Relaxed structures from a DFT study of the reaction CO* → C* + O* on Al/Ni-terminated NiAl(110) precovered with 8.5 CO per nm²

They can include metastable forms and reference structures, such as a clean host or a free molecule. Learned potentials proposed many of the starting structures, and made any amorphous part.

A slab (Al32C8Ni32O8), relaxed in rev-vdW-DF2 with the first 32 atoms held:
80
Lattice="9.9787 0 0 -3.3262 9.408 0 0 0 22.5" pbc="T T F"
Ni 0 0 6
Al 2.495 0 6
Ni 4.989 0 6
Al 7.484 0 6
Al -0.832 2.352 6
Ni 1.663 2.352 6
Al 4.158 2.352 6
Ni 6.652 2.352 6
Ni -1.663 4.704 6
Al 0.832 4.704 6
Ni 3.326 4.704 6
Al 5.821 4.704 6
Al -2.495 7.056 6
Ni 0 7.056 6
Al 2.495 7.056 6
Ni 4.989 7.056 6
Al 0.832 1.176 8.037
Ni 3.326 1.176 8.037
Al 5.821 1.176 8.037
Ni 8.316 1.176 8.037
Ni 0 3.528 8.037
Al 2.495 3.528 8.037
Ni 4.989 3.528 8.037
Al 7.484 3.528 8.037
Al -0.832 5.88 8.037
Ni 1.663 5.88 8.037
Al 4.158 5.88 8.037
Ni 6.653 5.88 8.037
Ni -1.663 8.232 8.037
Al 0.832 8.232 8.037
Ni 3.326 8.232 8.037
Al 5.821 8.232 8.037
Ni 0 0 10.028
Ni 4.989 0 10.03
Ni -1.663 4.704 10.028
Ni 3.327 4.704 10.03
Al 7.484 0 10.083
Al -0.831 2.352 10.084
Ni 1.664 2.351 10.084
Al 4.159 2.351 10.083
Ni 6.654 2.353 10.084
Al 0.832 4.703 10.084
Al 5.822 4.704 10.083
Al -2.494 7.056 10.082
Ni 0 7.055 10.085
Al 2.495 7.056 10.083
Ni 4.99 7.056 10.084
Al -0.831 9.407 10.082
Al 0.811 1.143 12.058
Al 5.8 1.145 12.057
Al 2.517 3.558 12.058
Al 7.507 3.56 12.058
Al -0.854 5.847 12.058
Al 4.135 5.849 12.058
Al 0.855 8.263 12.058
Al 5.844 8.264 12.058
Ni 3.29 1.203 12.213
Ni 8.275 1.205 12.216
Ni 0.042 3.497 12.217
Ni 5.028 3.501 12.213
Ni 1.623 5.908 12.217
Ni 6.613 5.908 12.214
Ni -1.623 8.203 12.214
Ni 3.368 8.203 12.215
C 3.141 1.308 13.975
C 8.117 1.317 13.977
C 0.209 3.38 13.977
C 5.19 3.391 13.974
C 1.465 6.019 13.978
C 6.46 6.021 13.975
C -1.459 8.089 13.974
C 3.527 8.09 13.976
O 3.043 1.379 15.123
O 8.011 1.394 15.123
O 0.32 3.302 15.123
O 5.298 3.317 15.12
O 1.355 6.095 15.124
O 6.359 6.096 15.123
O -1.352 8.015 15.121
O 3.632 8.015 15.123
